Relaxed surfaces of Y3Ga4Se (R-3m)

Miller indices refer to the conventional cell with roughly a = 4.2 Å, c = 34.3 Å. A slab's termination, or an adsorbate's site, needn't be the most stable one. Unless it was free, the lattice is the bulk crystal's, which may come from another functional.

A (01-18) slab (16 Ga, 4 Se and 12 Y atoms), relaxed in r2SCAN:
32
Lattice="4.1429 0 0 0 15.0784 0 0 0 24.4194" pbc="T T F"
Ga 0 4.865 7.591
Ga 2.071 14.393 7.682
Y 0 1.407 8.046
Se 0 8.961 7.992
Ga 2.071 3.692 8.146
Y 2.071 6.872 8.065
Y 2.071 11.001 8.391
Ga 0 13.3 8.382
Ga 2.071 2.385 10.284
Ga 0 12.019 10.527
Y 0 4.59 10.657
Y 2.071 14.207 10.835
Se 2.071 6.663 10.885
Y 0 8.739 10.99
Ga 0 1.399 11.082
Ga 2.071 10.951 11.289
Ga 0 0.135 13.131
Ga 2.071 9.687 13.337
Y 2.071 2.347 13.429
Se 0 4.423 13.534
Y 0 11.958 13.584
Y 2.071 6.496 13.762
Ga 2.071 14.145 13.893
Ga 0 8.701 14.135
Y 0 0.085 16.028
Ga 2.071 12.864 16.037
Ga 0 7.394 16.273
Se 2.071 2.125 16.427
Y 0 4.214 16.354
Y 2.071 9.679 16.373
Ga 0 11.771 16.738
Ga 2.071 6.221 16.829

A (0 1 -1 11) slab (40 Ga, 10 Se and 30 Y atoms), relaxed in r2SCAN:
80
Lattice="8.2858 0 0 2.0715 17.5751 0 0 0 27.1956" pbc="T T F"
Se 8.285 11.831 7.62
Ga 2.08 17.09 8.183
Ga 6.206 17.09 8.184
Y 1.895 13.746 8.294
Y 6.39 13.747 8.294
Ga 4.143 15.829 8.561
Ga 8.286 15.929 8.735
Y 2.071 1.495 8.857
Y 6.215 1.491 8.859
Ga 2.069 4.923 8.928
Ga 6.216 4.926 8.924
Ga 4.141 3.702 9.344
Ga 8.287 3.701 9.341
Y 4.144 6.818 9.703
Y 8.285 6.833 9.692
Se 2.087 8.866 9.977
Se 6.198 8.867 9.976
Y 8.286 10.911 10.37
Ga 4.143 14.068 10.361
Y 4.143 10.811 10.635
Ga 8.286 14.319 10.693
Ga 2.058 13.033 11.116
Ga 6.228 13.035 11.117
Ga 4.14 2.06 11.235
Ga 8.289 2.06 11.235
Y 2.102 16.344 11.232
Y 6.183 16.344 11.233
Ga 6.214 0.924 11.819
Ga 2.071 0.937 11.859
Y 2.07 4.17 11.928
Y 6.216 4.171 11.914
Se 4.143 6.187 12.467
Se 8.286 6.197 12.45
Y 2.081 8.217 12.89
Y 6.205 8.217 12.889
Ga 2.073 11.527 13.011
Ga 6.213 11.526 13.01
Ga 4.143 10.342 13.496
Ga 8.286 10.37 13.468
Y 4.143 13.669 13.545
Y 8.286 13.662 13.651
Ga 4.143 16.961 13.728
Ga 8.286 16.989 13.699
Ga 2.07 15.803 14.184
Ga 6.216 15.804 14.186
Y 4.153 1.538 14.307
Y 8.276 1.538 14.305
Se 2.071 3.558 14.745
Se 6.214 3.568 14.729
Y 4.141 5.584 15.281
Y 8.288 5.586 15.268
Ga 8.286 8.818 15.336
Ga 4.143 8.831 15.377
Ga 2.068 7.695 15.96
Ga 6.218 7.695 15.96
Y 2.041 10.986 15.963
Y 6.245 10.986 15.963
Ga 2.085 14.297 16.08
Ga 6.2 14.295 16.079
Ga 4.142 13.011 16.503
Y 8.285 16.519 16.561
Ga 8.286 13.262 16.834
Y 4.143 16.419 16.825
Se 4.159 0.888 17.22
Se 8.27 0.889 17.219
Y 2.073 2.923 17.503
Y 6.213 2.937 17.493
Ga 2.07 6.055 17.854
Ga 6.216 6.053 17.852
Ga 4.141 4.829 18.272
Ga 8.288 4.832 18.267
Y 4.142 8.264 18.336
Y 8.286 8.26 18.339
Ga 4.143 11.401 18.46
Ga 8.286 11.502 18.634
Y 2.247 13.585 18.901
Y 6.039 13.584 18.902
Ga 2.063 10.24 19.012
Ga 6.223 10.24 19.012
Se 4.144 15.499 19.575

A (1 0 -1 10) slab (20 Ga, 5 Se and 15 Y atoms), relaxed in r2SCAN:
40
Lattice="4.1429 0 0 0 16.6988 0 0 0 26.9167" pbc="T T F"
Ga 0 0.71 7.873
Ga 2.071 1.973 8.331
Y 0 4.224 8.252
Ga 2.071 11.884 8.252
Se 0 7.108 8.434
Y 2.071 15.413 8.431
Y 0 9.908 9.018
Ga 0 12.99 9.008
Ga 2.071 3.643 10.239
Y 2.071 6.747 10.475
Ga 0 14.957 10.53
Y 0 1.328 10.935
Se 2.071 9.638 11.033
Ga 0 4.346 11.309
Y 2.071 12.576 11.401
Ga 2.071 15.553 11.682
Ga 0 6.339 12.687
Ga 2.071 0.865 13.048
Y 0 9.307 13.081
Y 2.071 3.851 13.458
Se 0 12.2 13.458
Y 0 15.093 13.836
Ga 2.071 6.836 13.868
Ga 0 1.363 14.23
Ga 2.071 8.847 15.235
Y 2.071 11.824 15.516
Ga 0 3.356 15.608
Se 2.071 14.762 15.884
Y 0 6.374 15.982
Y 2.071 0.954 16.442
Ga 0 9.443 16.386
Ga 2.071 4.058 16.678
Ga 0 11.41 17.909
Y 0 14.492 17.898
Se 0 0.593 18.483
Y 2.071 8.987 18.486
Ga 2.071 5.728 18.586
Y 0 3.478 18.665
Ga 2.071 12.517 18.665
Ga 0 6.991 19.043

A (0001) slab (8 Ga, 2 Se and 6 Y atoms), relaxed in r2SCAN:
16
Lattice="4.1429 0 0 0 7.1757 0 0 0 26.9541" pbc="T T F"
Se 0 7.073 7.698
Y 2.071 0.976 9.26
Y 0 4.961 9.472
Ga 0 2.378 11.064
Ga 2.071 5.984 11.281
Ga 2.071 3.557 11.466
Ga 0 0.024 11.712
Y 2.071 1.196 13.477
Y 0 4.784 13.477
Ga 0 2.368 15.242
Ga 2.071 6.01 15.489
Ga 2.071 3.583 15.673
Ga 0 0.014 15.89
Y 0 4.606 17.482
Y 2.071 1.416 17.694
Se 0 2.495 19.256
